Relaxed point defects in Nb2O5 (C2/m)

Each is one defect in a periodic cell, named by the atoms that it adds and removes. Nearby atoms may have rearranged, and its site needn't be the most stable one. Unless it was free, the lattice is the bulk crystal's, which may come from another functional.

One O vacancy (Nb18O44), loosely relaxed in r2SCAN:
62
Lattice="-6.5012 -5.7359 3.9744 6.5012 -5.7359 -3.9744 6.3404 -5.7359 7.9721" pbc="T T T"
O 6.484 -5.737 -3.918
O 4.424 -5.735 -2.079
Nb 4.56 -9.553 -0.265
Nb 4.561 -5.734 -0.284
O 2.404 -9.557 0.014
O 4.067 -7.653 0.039
O 2.347 -5.735 0.03
O 4.064 -3.817 0.04
O 6.458 -9.497 0.07
Nb 1.862 -7.649 0.278
Nb 1.862 -3.824 0.278
O 4.516 -9.835 1.946
O -1.868 -7.639 1.918
O 4.427 -5.736 1.897
O -1.87 -3.828 1.917
O 1.94 -11.472 2.076
O 8.426 -9.524 2.081
O 1.908 -7.695 2.079
O 1.907 -3.773 2.079
Nb 4.466 -13.329 3.731
Nb 10.963 -11.471 3.704
Nb 4.465 -9.616 3.729
Nb -1.943 -7.653 3.712
Nb 4.49 -5.738 3.694
O -0.064 -11.457 3.87
O 10.475 -9.538 3.922
O 4.058 -7.681 3.931
O -2.474 -5.735 3.856
O 6.375 -5.741 3.946
O 4.057 -3.792 3.928
O 2.375 -13.359 4.013
O 6.39 -13.309 4.027
O 8.789 -11.471 3.984
O 2.376 -9.583 4.011
O 6.39 -9.638 4.028
O -0.046 -7.718 4.048
O -4.097 -7.648 3.988
O 2.294 -5.737 3.972
Nb 1.831 -11.472 4.27
Nb 8.253 -9.573 4.275
Nb 1.828 -7.656 4.266
Nb -4.61 -5.736 4.261
Nb 1.831 -3.818 4.264
O 4.448 -13.107 5.883
O 4.444 -9.833 5.884
O -1.984 -7.366 5.923
O 4.405 -5.733 5.876
O 8.376 -13.395 6.071
O 1.844 -11.47 6.063
O 8.376 -9.542 6.07
O 1.927 -7.68 6.057
Nb 4.433 -13.363 7.678
Nb 4.433 -9.577 7.679
O 6.331 -13.413 7.936
O 6.331 -9.531 7.934
O 3.973 -7.668 7.895
O 2.272 -13.387 7.99
O 2.27 -9.556 7.99
O 3.91 -11.471 8.068
Nb 1.752 -7.635 8.25
Nb 1.752 -11.472 8.258
O 1.685 -11.469 10.05

One O vacancy (Nb18O44, charge +1, atomic moments summing to 0.9 μB), relaxed in r2SCAN:
62
Lattice="-6.5012 -5.7359 3.9744 6.5012 -5.7359 -3.9744 6.3404 -5.7359 7.9721" pbc="T T T"
O 4.975 -5.738 -2.249
Nb 4.638 -5.738 -0.398
Nb 4.619 -9.5 -0.284
O 4.128 -7.617 -0.096
O 4.123 -3.858 -0.111
O 2.428 -9.502 -0.031
O 2.502 -5.737 -0.034
O 6.44 -5.742 0.105
Nb 1.893 -7.623 0.27
Nb 1.893 -3.852 0.267
O 1.431 -11.472 1.84
O 4.46 -9.521 1.89
O -1.963 -7.533 1.91
O 4.49 -5.732 1.88
O -1.982 -3.931 1.908
O 8.36 -9.53 2.094
O 1.961 -7.544 2.066
O 1.957 -3.934 2.063
Nb 4.481 -13.393 3.691
Nb 4.478 -9.551 3.688
Nb -1.878 -7.712 3.692
Nb 4.504 -5.735 3.658
O 3.934 -11.473 3.846
Nb 10.698 -11.473 3.779
O 2.307 -13.38 3.931
O 8.73 -11.469 3.889
O 2.305 -9.565 3.934
O -4.067 -7.706 3.949
O 6.35 -9.519 4.004
O 10.413 -9.507 4.003
O -0.012 -7.681 3.964
O 4.031 -7.645 4.031
O -0.016 -3.793 3.957
O 4.029 -3.826 4.033
O -2.384 -5.739 4.068
O 2.404 -5.735 4.107
Nb -4.362 -5.736 4.175
Nb 1.834 -11.474 4.31
Nb 8.219 -9.494 4.268
Nb 1.862 -7.657 4.273
Nb 1.859 -3.815 4.27
O 4.365 -13.269 5.896
O 4.359 -9.668 5.894
O -2.03 -7.689 5.867
O 8.324 -13.257 6.05
O 8.308 -9.695 6.048
O 1.854 -11.477 6.089
O 1.873 -7.676 6.071
O 4.884 -5.736 6.104
Nb 4.453 -13.355 7.691
Nb 4.454 -9.589 7.689
O -0.1 -11.469 7.861
O 6.343 -13.398 7.956
O 3.85 -11.471 8.01
O 6.341 -9.548 7.959
O -0.147 -7.686 7.983
O 3.917 -7.703 7.984
O 2.222 -13.353 8.077
O 2.215 -9.59 8.061
Nb 1.722 -7.712 8.244
Nb 1.701 -11.471 8.36
O 1.356 -11.469 10.214

One O vacancy (Nb18O44, charge +2), loosely relaxed in HSE06:
62
Lattice="-6.5012 -5.7359 3.9744 6.5012 -5.7359 -3.9744 6.3404 -5.7359 7.9721" pbc="T T T"
O 4.495 -5.733 -2.037
Nb 4.582 -5.735 -0.276
Nb 4.585 -9.556 -0.243
O 0.008 -7.631 -0.002
O 4.061 -7.648 0.005
O 2.412 -5.734 -0.002
O 0.007 -3.842 -0.005
O 4.058 -3.821 0.004
O 2.359 -9.609 0.164
O 0.055 -11.469 0.252
Nb 1.89 -7.633 0.294
Nb 1.89 -3.838 0.293
O 4.532 -9.552 1.948
O 4.657 -5.733 1.948
O -2.019 -7.609 1.952
O -2.02 -3.859 1.952
O 8.34 -9.453 2.065
O 1.925 -7.589 2.066
O 1.919 -3.875 2.065
Nb 4.537 -13.384 3.724
O 0.041 -11.472 3.726
Nb 4.537 -9.556 3.724
Nb -1.917 -7.648 3.732
Nb 4.485 -5.735 3.719
Nb 10.984 -11.471 3.758
Nb -4.624 -5.735 3.802
O 2.296 -13.344 3.893
O 3.919 -11.47 3.888
O 2.295 -9.596 3.893
O 6.405 -13.313 4.033
O 8.827 -11.47 4
O 6.405 -9.631 4.03
O 10.458 -9.552 3.974
O 4.003 -7.656 3.988
O -0.043 -7.617 3.959
O -2.493 -5.734 3.997
O -0.043 -3.855 3.96
O 4.002 -3.813 3.988
O -4.142 -7.595 4.14
O 2.372 -5.734 4.079
Nb 1.838 -11.471 4.276
Nb 8.291 -9.563 4.282
Nb 1.832 -7.66 4.265
Nb 1.833 -3.81 4.266
O 4.373 -13.318 5.925
O 4.369 -9.622 5.924
O -1.964 -7.65 5.923
O 1.702 -11.471 6.046
O 1.84 -7.746 6.04
O 4.642 -5.732 5.964
O 8.33 -13.469 6.057
O 8.326 -9.467 6.056
Nb 4.473 -13.375 7.707
Nb 4.473 -9.565 7.706
O 3.959 -7.652 7.947
O 2.262 -13.352 7.989
O -0.1 -11.472 7.987
Nb 1.751 -11.471 8.035
O 3.913 -11.47 7.96
O 2.261 -9.587 7.989
Nb 1.788 -7.643 8.257
O 1.664 -11.471 9.988

One O vacancy (Nb18O44, charge +1, atomic moments summing to 0.9 μB), loosely relaxed in HSE06:
62
Lattice="-6.5012 -5.7359 3.9744 6.5012 -5.7359 -3.9744 6.3404 -5.7359 7.9721" pbc="T T T"
O 4.455 -5.733 -2.039
Nb 4.583 -5.734 -0.278
Nb 4.578 -9.553 -0.237
O -0.001 -7.657 0.008
O 4.072 -7.646 0.009
O 2.417 -5.734 -0.004
O -0.003 -3.819 0.003
O 4.069 -3.822 0.01
O 2.369 -9.586 0.16
O 0.053 -11.464 0.267
Nb 1.885 -7.634 0.287
Nb 1.883 -3.839 0.287
O 4.63 -5.734 1.932
O 4.556 -9.552 1.953
O -2.015 -7.602 1.957
O -2.015 -3.866 1.956
O 8.31 -9.496 2.059
O 1.916 -7.539 2.065
O 1.907 -3.921 2.065
Nb 4.544 -13.385 3.732
O 0.039 -11.467 3.697
Nb 4.544 -9.552 3.732
Nb -1.922 -7.653 3.738
Nb 4.491 -5.731 3.71
Nb 10.994 -11.471 3.756
Nb -4.62 -5.737 3.808
O 2.304 -13.357 3.903
O 3.916 -11.469 3.878
O 2.305 -9.581 3.905
O -0.045 -7.635 3.946
O -0.047 -3.838 3.949
O 6.406 -13.328 4.045
O 8.846 -11.47 3.983
O 6.405 -9.617 4.044
O 10.481 -9.558 3.981
O 4.012 -7.655 3.987
O -2.493 -5.735 4.012
O 4.007 -3.808 3.985
O -4.132 -7.618 4.136
O 2.387 -5.732 4.084
Nb 1.837 -11.47 4.272
Nb 8.304 -9.562 4.286
Nb 1.834 -7.657 4.257
Nb 1.833 -3.81 4.258
O 4.383 -13.309 5.923
O 4.377 -9.629 5.922
O -1.94 -7.648 5.927
O 1.686 -11.472 6.032
O 1.813 -7.698 6.032
O 4.614 -5.734 5.96
O 8.321 -13.404 6.072
O 8.318 -9.526 6.07
Nb 4.457 -13.379 7.709
Nb 4.454 -9.563 7.709
O 2.293 -13.408 7.988
Nb 1.746 -11.478 8.033
O 3.91 -11.472 7.965
O -0.125 -11.445 7.994
O 2.29 -9.532 7.989
O 3.982 -7.646 7.957
Nb 1.802 -7.652 8.262
O 1.662 -11.473 10.009

One interstitial O atom (Nb18O46, charge +2), loosely relaxed in r2SCAN:
64
Lattice="-6.5012 -5.7359 3.9744 6.5012 -5.7359 -3.9744 6.3404 -5.7359 7.9721" pbc="T T T"
O 5.278 -5.512 -2.011
Nb 4.573 -9.601 -0.262
O 4.053 -7.613 -0.128
O 4.071 -3.844 -0.1
O -0.009 -7.68 0.018
Nb 4.608 -5.773 -0.006
O 2.439 -5.736 -0.042
O -0.001 -3.931 0.009
O 2.381 -9.578 0.105
Nb 1.866 -7.671 0.282
O 6.445 -6.071 0.261
Nb 1.876 -3.865 0.268
O 4.509 -9.364 1.909
O -2.023 -7.522 1.909
O 4.519 -5.599 1.928
O -1.996 -3.795 1.923
O 1.201 -11.258 2.024
O -0.009 -10.409 1.996
O 8.375 -9.458 2.089
O 1.967 -7.52 2.068
O 1.952 -3.794 2.058
Nb 4.52 -13.394 3.689
Nb 10.958 -11.476 3.703
Nb 4.519 -9.562 3.696
Nb -1.918 -7.668 3.695
O 3.938 -11.449 3.831
Nb 4.496 -5.734 3.796
O 2.331 -13.35 3.929
O 6.395 -13.367 3.985
O 6.394 -9.71 3.992
O 2.313 -9.553 3.964
O 10.479 -9.552 4.012
O -0.043 -7.678 3.96
O 4.012 -7.612 3.972
Nb -4.66 -5.775 3.97
O 6.395 -5.792 3.995
O -2.484 -5.737 4.027
O 2.355 -5.707 4.023
O -0.05 -3.933 3.972
O 4.01 -3.806 3.994
O 8.853 -11.449 4.139
O -4.105 -7.615 4.096
Nb 1.827 -11.481 4.269
Nb 8.267 -9.564 4.28
Nb 1.83 -7.649 4.269
Nb 1.821 -3.817 4.267
O 4.396 -13.279 5.888
O 4.419 -9.448 5.889
O -2.003 -7.655 5.872
O 4.432 -5.643 5.888
O 8.283 -13.379 6.078
O 1.866 -11.369 6.063
O 8.292 -9.376 6.068
O 1.892 -7.542 6.062
Nb 4.458 -13.381 7.682
Nb 4.466 -9.55 7.685
O 6.348 -6.061 7.718
O 3.936 -11.443 7.926
O 2.272 -13.349 7.975
O 2.281 -9.539 7.96
O 3.959 -7.612 8.029
Nb 1.787 -11.473 8.143
Nb 1.769 -7.659 8.26
O 1.794 -11.329 10.018

One interstitial O atom (Nb18O46, charge +4), loosely relaxed in r2SCAN:
64
Lattice="-6.5012 -5.7359 3.9744 6.5012 -5.7359 -3.9744 6.3404 -5.7359 7.9721" pbc="T T T"
O 4.481 -5.859 -2.059
Nb 4.583 -5.703 -0.256
Nb 4.581 -9.609 -0.244
Nb 1.799 -7.634 -0.174
O 2.396 -9.535 -0.061
O 4.075 -7.656 -0.08
O 4.032 -3.814 -0.058
O 0.017 -3.947 -0.011
O 2.387 -5.775 0.114
O 6.389 -9.552 0.225
O -0.013 -7.684 0.184
Nb 1.913 -3.815 0.312
O -2.019 -7.544 1.888
O 4.507 -5.715 1.931
O -1.892 -3.722 1.925
O 4.086 -9.341 1.992
O 3.669 -8.015 1.993
O 2.293 -7.922 1.995
O 1.962 -11.391 2.074
O 8.449 -9.585 2.083
O 1.818 -3.771 2.095
Nb 4.464 -13.378 3.666
Nb 10.957 -11.501 3.72
Nb -1.961 -7.639 3.659
Nb 4.549 -5.644 3.733
O 6.399 -9.588 3.807
O -0.013 -7.673 3.761
O 4.046 -11.426 3.931
O 2.312 -5.737 3.902
O 2.351 -13.356 3.995
O 8.77 -11.504 4.008
O -0.053 -11.402 3.974
O 10.454 -9.589 4.006
O -4.105 -7.632 4.011
O 4.04 -7.617 4.013
O 3.987 -3.794 4.001
O 2.365 -9.507 4.092
O -2.406 -5.712 4.057
Nb 4.575 -9.595 4.162
Nb 1.787 -7.607 4.225
Nb 1.812 -11.438 4.259
Nb 8.298 -9.583 4.275
Nb -4.645 -5.722 4.259
Nb 1.817 -3.809 4.286
O 4.563 -13.32 5.9
O -1.883 -7.646 5.862
O 4.354 -5.858 5.884
O 8.281 -13.342 5.984
O 4.492 -9.393 5.97
O 1.816 -7.594 6.033
O 1.921 -11.449 6.052
O 8.208 -9.575 6.058
Nb 4.417 -13.41 7.674
O 3.976 -11.448 7.923
Nb 4.512 -9.593 7.916
O 3.956 -7.677 7.944
O 6.329 -17.18 7.956
O 2.305 -13.396 7.951
O -0.094 -11.408 8.02
O 2.289 -9.547 8
O -0.127 -7.721 7.967
Nb 1.716 -7.673 8.013
Nb 1.779 -11.481 8.254
O 1.924 -11.464 10.04

One interstitial O atom (Nb18O46, charge +1, atomic moments summing to 0.8 μB), loosely relaxed in r2SCAN:
64
Lattice="-6.5012 -5.7359 3.9744 6.5012 -5.7359 -3.9744 6.3404 -5.7359 7.9721" pbc="T T T"
O 4.744 -5.725 -2.126
Nb 4.618 -9.539 -0.279
Nb 4.611 -5.769 -0.308
O 0.007 -10.823 0.018
O 2.482 -9.547 0.033
O 0.008 -7.796 0.011
O 4.093 -7.64 -0.033
O 2.43 -5.75 0.014
O 0.007 -3.857 0.011
O 4.098 -3.87 -0.044
O 0.007 -0.717 0.012
O 6.465 -5.826 0.051
Nb 1.893 -7.674 0.297
Nb 1.896 -3.868 0.301
O 4.514 -9.502 1.909
O -1.931 -7.565 1.911
O 4.533 -5.714 1.898
O -1.953 -3.803 1.906
O 1.779 -11.459 2.044
O 8.341 -9.499 2.112
O 1.929 -7.568 2.088
O 1.947 -3.819 2.092
Nb 4.498 -13.417 3.701
Nb 10.75 -11.503 3.731
Nb 4.502 -9.586 3.701
Nb -1.885 -7.732 3.695
Nb 4.508 -5.765 3.687
O 3.982 -11.484 3.932
O 2.345 -13.397 4.001
O 8.749 -11.482 3.992
O 6.373 -9.654 4.022
O 2.338 -9.58 3.996
O 10.374 -9.546 3.985
O -0.013 -7.765 3.974
O -4.013 -7.696 4.014
O 4.012 -7.662 3.996
O 6.392 -5.829 3.968
O -2.394 -5.747 3.999
O -0.016 -3.922 3.974
O 4.018 -3.844 3.998
O 2.374 -5.749 4.063
Nb 1.849 -11.5 4.309
Nb 8.241 -9.538 4.301
Nb 1.857 -7.683 4.294
Nb -4.393 -5.767 4.263
Nb 1.856 -3.85 4.294
O 4.43 -13.3 5.907
O 4.405 -9.558 5.903
O -1.97 -7.611 5.882
O 4.581 -5.717 5.951
O 8.293 -13.301 6.084
O 1.823 -11.453 6.097
O 8.309 -9.543 6.089
O 1.827 -7.616 6.087
Nb 4.462 -13.409 7.697
Nb 4.46 -9.603 7.695
O 2.266 -13.375 8.031
O 3.925 -11.485 7.984
O 2.255 -9.605 8.04
O -0.133 -7.762 7.998
O 3.867 -7.695 7.953
Nb 1.744 -11.504 8.305
Nb 1.738 -7.73 8.274
O 1.605 -11.463 10.122

One interstitial O atom (Nb18O46, charge +3, atomic moments summing to 0.9 μB), loosely relaxed in r2SCAN:
64
Lattice="-6.5012 -5.7359 3.9744 6.5012 -5.7359 -3.9744 6.3404 -5.7359 7.9721" pbc="T T T"
O 4.499 -5.669 -2.07
Nb 4.594 -9.598 -0.254
Nb 4.588 -5.726 -0.28
O 4.098 -7.66 -0.191
Nb 1.814 -7.639 -0.167
O 2.383 -9.537 -0.082
O 4.037 -3.807 -0.011
O 2.396 -5.773 0.118
O 6.404 -9.564 0.194
O -0.002 -7.668 0.166
Nb 1.934 -3.815 0.314
O -1.986 -7.555 1.902
O 4.509 -5.698 1.936
O -1.896 -3.887 1.914
O 4.068 -9.342 1.984
O 3.615 -8.018 1.968
O 2.223 -7.931 2
O 1.927 -11.391 2.075
O 8.393 -9.572 2.084
O 1.755 -3.767 2.09
Nb 4.471 -13.387 3.675
Nb 10.968 -11.488 3.719
Nb -1.954 -7.637 3.678
Nb 4.548 -5.699 3.735
O 6.403 -9.581 3.844
O -0.004 -7.67 3.783
O 4.034 -11.428 3.881
O 2.317 -5.748 3.896
O 2.363 -13.369 3.992
O -0.047 -11.472 3.984
O 8.778 -11.492 4.017
O 10.443 -9.554 3.996
O -4.088 -7.631 4.025
O 3.982 -3.809 3.965
Nb 4.571 -9.579 4.143
O 2.34 -9.522 4.103
O 4.052 -7.628 4.102
O -2.41 -5.711 4.085
Nb 1.8 -7.623 4.234
Nb 1.82 -11.449 4.265
Nb 8.318 -9.576 4.282
Nb -4.63 -5.717 4.26
Nb 1.841 -3.826 4.281
O 4.577 -13.311 5.895
O -1.841 -7.644 5.873
O 4.338 -5.683 5.905
O 8.268 -13.308 5.985
O 4.445 -9.563 5.966
O 1.807 -7.568 6.043
O 1.913 -11.469 6.057
O 8.196 -9.557 6.066
Nb 4.418 -13.389 7.675
O 3.967 -11.45 7.931
Nb 4.523 -9.57 7.902
O 6.366 -9.594 7.94
O 3.975 -7.669 7.947
O 6.346 -5.751 7.931
O 2.308 -13.389 7.957
O -0.091 -11.454 8.024
O 2.283 -9.538 8.008
O -0.116 -7.734 7.978
Nb 1.725 -7.666 8.022
Nb 1.789 -11.474 8.255
O 1.924 -11.485 10.041

One interstitial O atom (Nb40O101), loosely relaxed in r2SCAN:
141
Lattice="-12.8953 0 -0.0155 -6.3404 9.5598 -7.9721 -6.3404 -9.5598 -7.9721" pbc="T T T"
O -16.712 -0.004 -15.94
Nb -23.644 -0.004 -15.688
O -14.609 0.005 -14.051
O -21.047 -1.91 -14.05
O -21.053 1.909 -14.05
O -17.249 -1.908 -13.87
O -23.669 0.003 -13.896
O -17.243 1.906 -13.869
Nb -21.062 -1.912 -12.25
Nb -21.064 1.914 -12.25
Nb -14.618 -3.824 -12.245
Nb -14.611 0 -12.248
Nb -14.62 3.826 -12.244
O -21.564 -3.824 -11.995
O -16.796 -3.823 -11.952
O -12.733 -3.826 -11.965
O -19.178 -1.908 -11.959
O -15.118 -1.91 -11.995
O -21.566 0 -11.994
O -16.79 0.001 -11.953
O -12.726 -0.019 -11.973
O -19.179 1.909 -11.962
O -15.112 1.912 -11.986
O -21.567 3.824 -11.996
O -16.798 3.823 -11.952
O -12.734 3.828 -11.968
O -10.344 -1.911 -11.949
O -10.35 1.911 -11.947
Nb -10.848 -3.822 -11.684
Nb -17.292 -1.91 -11.69
Nb -10.842 -0.001 -11.68
Nb -17.293 1.911 -11.69
Nb -10.85 3.823 -11.684
O -8.23 -5.723 -10.052
O -14.674 -3.814 -10.064
O -8.23 -1.911 -10.053
O -14.667 -0.001 -10.068
O -8.23 1.909 -10.054
O -14.674 3.818 -10.064
O -8.233 5.729 -10.054
O -17.291 -5.725 -9.889
O -10.847 -3.814 -9.883
O -17.286 -1.909 -9.889
O -10.848 0 -9.882
O -17.288 1.908 -9.889
O -10.849 3.817 -9.884
O -17.291 5.732 -9.888
Nb -14.671 -7.637 -8.264
Nb -8.227 -5.739 -8.251
Nb -14.671 -3.816 -8.263
Nb -8.226 -1.916 -8.252
Nb -14.672 -0.002 -8.266
Nb -8.226 1.908 -8.253
Nb -14.671 3.812 -8.263
Nb -8.226 5.73 -8.253
Nb -14.671 7.63 -8.263
O -6.343 -8.81 -7.952
O -12.787 -7.672 -7.979
O -16.795 -7.625 -7.966
O -8.78 -7.626 -8.005
O -6.34 -5.757 -7.973
O -15.152 -5.726 -8.003
O -10.423 -5.726 -7.958
O -16.849 -3.824 -7.968
O -12.788 -3.805 -7.981
O -8.726 -3.824 -7.991
O -15.175 -1.908 -8.001
O -10.401 -1.909 -7.962
O -6.341 -1.919 -7.973
O -16.851 -0.002 -7.97
O -12.789 -0.004 -7.977
O -8.726 -0.002 -7.994
O -15.174 1.904 -8.002
O -10.403 1.903 -7.961
O -6.341 1.905 -7.972
O -16.847 3.819 -7.967
O -12.788 3.798 -7.981
O -8.73 3.819 -7.994
O -15.155 5.721 -8.001
O -10.421 5.721 -7.958
O -6.34 5.724 -7.973
O -16.797 7.621 -7.96
O -8.779 7.62 -7.999
O -12.788 7.655 -7.983
O -6.341 8.8 -7.946
Nb -10.902 -7.638 -7.698
Nb -17.349 -5.74 -7.711
Nb -10.905 -3.817 -7.698
Nb -17.351 -1.915 -7.709
Nb -10.904 -0.003 -7.694
Nb -17.351 1.908 -7.708
Nb -10.906 3.812 -7.698
Nb -17.35 5.732 -7.708
Nb -10.904 7.63 -7.699
O -8.287 -5.73 -6.073
O -14.729 -3.815 -6.078
O -8.29 -1.906 -6.071
O -14.735 -0.003 -6.08
O -8.291 1.906 -6.072
O -14.728 3.815 -6.078
O -8.285 5.731 -6.073
O -17.344 -5.727 -5.91
O -10.903 -3.813 -5.897
O -17.346 -1.91 -5.908
O -10.904 -0.003 -5.893
O -17.345 1.907 -5.907
O -10.903 3.815 -5.897
O -17.344 5.729 -5.907
Nb -14.729 -3.822 -4.277
Nb -8.284 -1.909 -4.27
Nb -14.734 -0.001 -4.282
Nb -8.284 1.911 -4.271
Nb -14.727 3.823 -4.277
O -12.843 -3.825 -3.996
O -8.781 -3.822 -4.012
O -4.011 -3.824 -3.969
O -15.23 -1.911 -4.012
O -10.462 -1.91 -3.966
O -6.398 -1.908 -4.001
O -12.849 -0.005 -4
O -8.789 0 -4.003
O -4.009 -0.001 -3.963
O -15.228 1.911 -4.01
O -10.463 1.911 -3.969
O -6.398 1.908 -4.002
O -12.842 3.828 -3.995
O -8.779 3.823 -4.01
O -4.01 3.824 -3.966
Nb -10.958 -3.824 -3.717
Nb -4.514 -1.913 -3.712
Nb -10.967 0 -3.712
Nb -4.514 1.913 -3.711
Nb -10.957 3.826 -3.717
O -8.329 -1.912 -2.092
O -1.887 -0.007 -2.063
O -8.329 1.907 -2.092
O -4.526 -1.913 -1.912
O -10.989 -0.002 -1.907
O -4.527 1.91 -1.912
Nb -1.927 -0.007 -0.272
O -8.861 -0.003 -0.027

One interstitial O atom (Nb18O46, charge +3, atomic moments summing to 0.9 μB), relaxed in HSE06:
64
Lattice="-6.5012 -5.7359 3.9744 6.5012 -5.7359 -3.9744 6.3404 -5.7359 7.9721" pbc="T T T"
O 4.548 -5.661 -2.05
Nb 4.592 -9.587 -0.277
Nb 4.59 -5.731 -0.277
O 4.092 -7.667 -0.207
Nb 1.827 -7.635 -0.192
O 2.39 -9.534 -0.106
O 6.454 -5.743 0.01
O 4.037 -3.811 -0.007
O 0.014 -7.652 0.133
O 2.404 -5.773 0.097
O 6.399 -9.553 0.156
Nb 1.939 -3.814 0.298
O -1.954 -7.579 1.932
O -1.856 -3.922 1.906
O 4.035 -9.329 1.978
O 3.591 -8.063 1.97
O 2.255 -7.969 2.003
O 4.523 -5.717 1.96
O 1.904 -11.377 2.051
O 8.351 -9.58 2.058
O 1.762 -3.798 2.06
Nb 4.47 -13.381 3.693
Nb 10.976 -11.473 3.729
Nb -1.947 -7.636 3.696
Nb 4.545 -5.707 3.742
O 0.004 -7.652 3.823
O 4.024 -11.425 3.898
O 6.39 -9.571 3.879
O 2.322 -5.75 3.923
O 2.367 -13.369 3.99
O 8.794 -11.493 4.021
O 10.433 -9.548 3.988
O -4.074 -7.63 4.033
O 3.972 -3.811 3.96
O 2.339 -9.515 4.127
O 4.042 -7.635 4.117
O -2.414 -5.706 4.056
Nb 4.564 -9.571 4.17
Nb 1.818 -11.449 4.259
Nb 8.318 -9.573 4.269
Nb 1.807 -7.622 4.252
Nb -4.625 -5.716 4.251
Nb 1.839 -3.822 4.267
O 4.569 -13.335 5.924
O -1.856 -7.641 5.904
O 4.388 -5.681 5.931
O 8.229 -13.289 5.977
O 1.871 -11.472 6.035
O 4.477 -9.61 5.976
O 8.201 -9.564 6.039
O 1.769 -7.554 6.048
Nb 4.424 -13.378 7.691
O 3.956 -11.441 7.932
Nb 4.526 -9.555 7.914
O 6.362 -9.558 7.938
O 3.979 -7.674 7.941
O 6.352 -5.751 7.943
O 2.316 -13.385 7.964
O -0.093 -11.452 8.01
O 2.28 -9.523 8.013
O -0.109 -7.707 7.977
Nb 1.725 -7.662 8.009
Nb 1.783 -11.474 8.245
O 1.878 -11.488 10.016

One interstitial O atom (Nb18O46, charge +2), loosely relaxed in HSE06:
64
Lattice="-6.5012 -5.7359 3.9744 6.5012 -5.7359 -3.9744 6.3404 -5.7359 7.9721" pbc="T T T"
O 5.301 -5.541 -2
Nb 4.575 -9.596 -0.262
O 4.056 -7.603 -0.112
O 4.068 -3.844 -0.084
O -0.006 -7.662 0.017
Nb 4.612 -5.766 0.011
O 2.436 -5.733 -0.029
O 0.001 -3.91 0.009
O 2.386 -9.579 0.088
Nb 1.867 -7.662 0.275
O 6.442 -6.008 0.291
Nb 1.877 -3.858 0.268
O 4.522 -9.405 1.928
O -1.994 -7.551 1.93
O 4.499 -5.624 1.938
O -1.971 -3.805 1.939
O 1.153 -11.28 2.008
O -0.023 -10.463 1.991
O 1.943 -7.548 2.047
O 1.926 -3.803 2.041
O 8.349 -9.474 2.069
Nb 4.523 -13.386 3.696
Nb 10.953 -11.468 3.695
Nb 4.522 -9.555 3.701
Nb -1.915 -7.661 3.703
Nb 4.498 -5.726 3.796
O 2.34 -13.345 3.948
O 3.942 -11.448 3.851
O 6.396 -13.362 3.986
O 6.396 -9.675 3.989
O 2.324 -9.552 3.977
O 10.469 -9.551 3.998
O -0.043 -7.661 3.962
O 4.012 -7.606 3.971
Nb -4.663 -5.767 3.961
O 6.396 -5.76 3.99
O -2.482 -5.734 4.008
O 2.363 -5.706 4.023
O -0.05 -3.91 3.973
O 4.007 -3.807 3.986
O 8.85 -11.447 4.123
O -4.107 -7.604 4.087
Nb 1.836 -11.47 4.279
Nb 8.269 -9.554 4.275
Nb 1.83 -7.639 4.261
Nb 1.821 -3.81 4.263
O 4.435 -13.311 5.91
O 4.447 -9.473 5.909
O -1.979 -7.662 5.894
O 4.412 -5.66 5.893
O 8.273 -9.406 6.049
O 1.858 -7.572 6.04
O 8.265 -13.392 6.056
O 1.88 -11.39 6.057
Nb 4.463 -13.373 7.688
Nb 4.469 -9.546 7.689
O 6.35 -6.004 7.687
O 3.931 -11.442 7.925
O 2.277 -13.341 7.979
O 2.286 -9.541 7.967
O 3.951 -7.609 8.005
Nb 1.789 -11.463 8.149
Nb 1.768 -7.65 8.254
O 1.798 -11.358 10.012

One interstitial O atom (Nb18O46, charge +1, atomic moments summing to 0.8 μB), loosely relaxed in HSE06:
64
Lattice="-6.5012 -5.7359 3.9744 6.5012 -5.7359 -3.9744 6.3404 -5.7359 7.9721" pbc="T T T"
O 4.708 -5.748 -2.104
Nb 4.617 -9.528 -0.269
Nb 4.611 -5.759 -0.303
O 0.007 -10.836 0.012
O 2.488 -9.54 0.036
O 0.008 -7.731 0.012
O 4.096 -7.636 -0.03
O 6.464 -5.781 0.03
O 2.433 -5.749 0.012
O 4.1 -3.868 -0.042
O 0.008 -3.836 0.012
O 0.007 -0.68 0.01
Nb 1.892 -7.661 0.29
Nb 1.893 -3.861 0.29
O 4.531 -9.544 1.931
O -1.921 -7.6 1.933
O 4.538 -5.739 1.926
O -1.932 -3.839 1.93
O 1.81 -11.481 2.017
O 8.325 -9.543 2.09
O 1.913 -7.598 2.066
O 1.922 -3.849 2.066
Nb 4.5 -13.41 3.707
Nb 10.746 -11.496 3.746
Nb 4.502 -9.581 3.709
Nb -1.882 -7.725 3.705
Nb 4.507 -5.758 3.695
O 3.982 -11.487 3.942
O 2.352 -13.397 4.008
O 8.757 -11.484 3.988
O 2.348 -9.579 4.009
O 6.372 -9.595 4.019
O 10.368 -9.54 3.985
O -4.007 -7.699 4.01
O -0.014 -7.733 3.979
O 4.004 -7.662 3.987
O 6.393 -5.782 3.99
O -2.401 -5.748 4.006
O -0.017 -3.858 3.975
O 4.007 -3.843 3.987
O 2.374 -5.75 4.054
Nb -4.391 -5.759 4.248
Nb 1.849 -11.494 4.3
Nb 8.24 -9.529 4.289
Nb 1.856 -7.674 4.289
Nb 1.854 -3.844 4.286
O 4.445 -13.335 5.93
O 4.434 -9.586 5.929
O -1.963 -7.64 5.904
O 4.545 -5.742 5.977
O 8.281 -13.335 6.063
O 1.816 -11.476 6.069
O 8.287 -9.578 6.064
O 1.82 -7.641 6.067
Nb 4.464 -13.397 7.706
Nb 4.463 -9.597 7.706
O 2.261 -13.373 8.028
O 3.922 -11.485 7.984
O 2.255 -9.605 8.037
O -0.131 -7.733 7.992
O 3.863 -7.7 7.959
Nb 1.744 -11.495 8.298
Nb 1.737 -7.725 8.265
O 1.646 -11.483 10.099
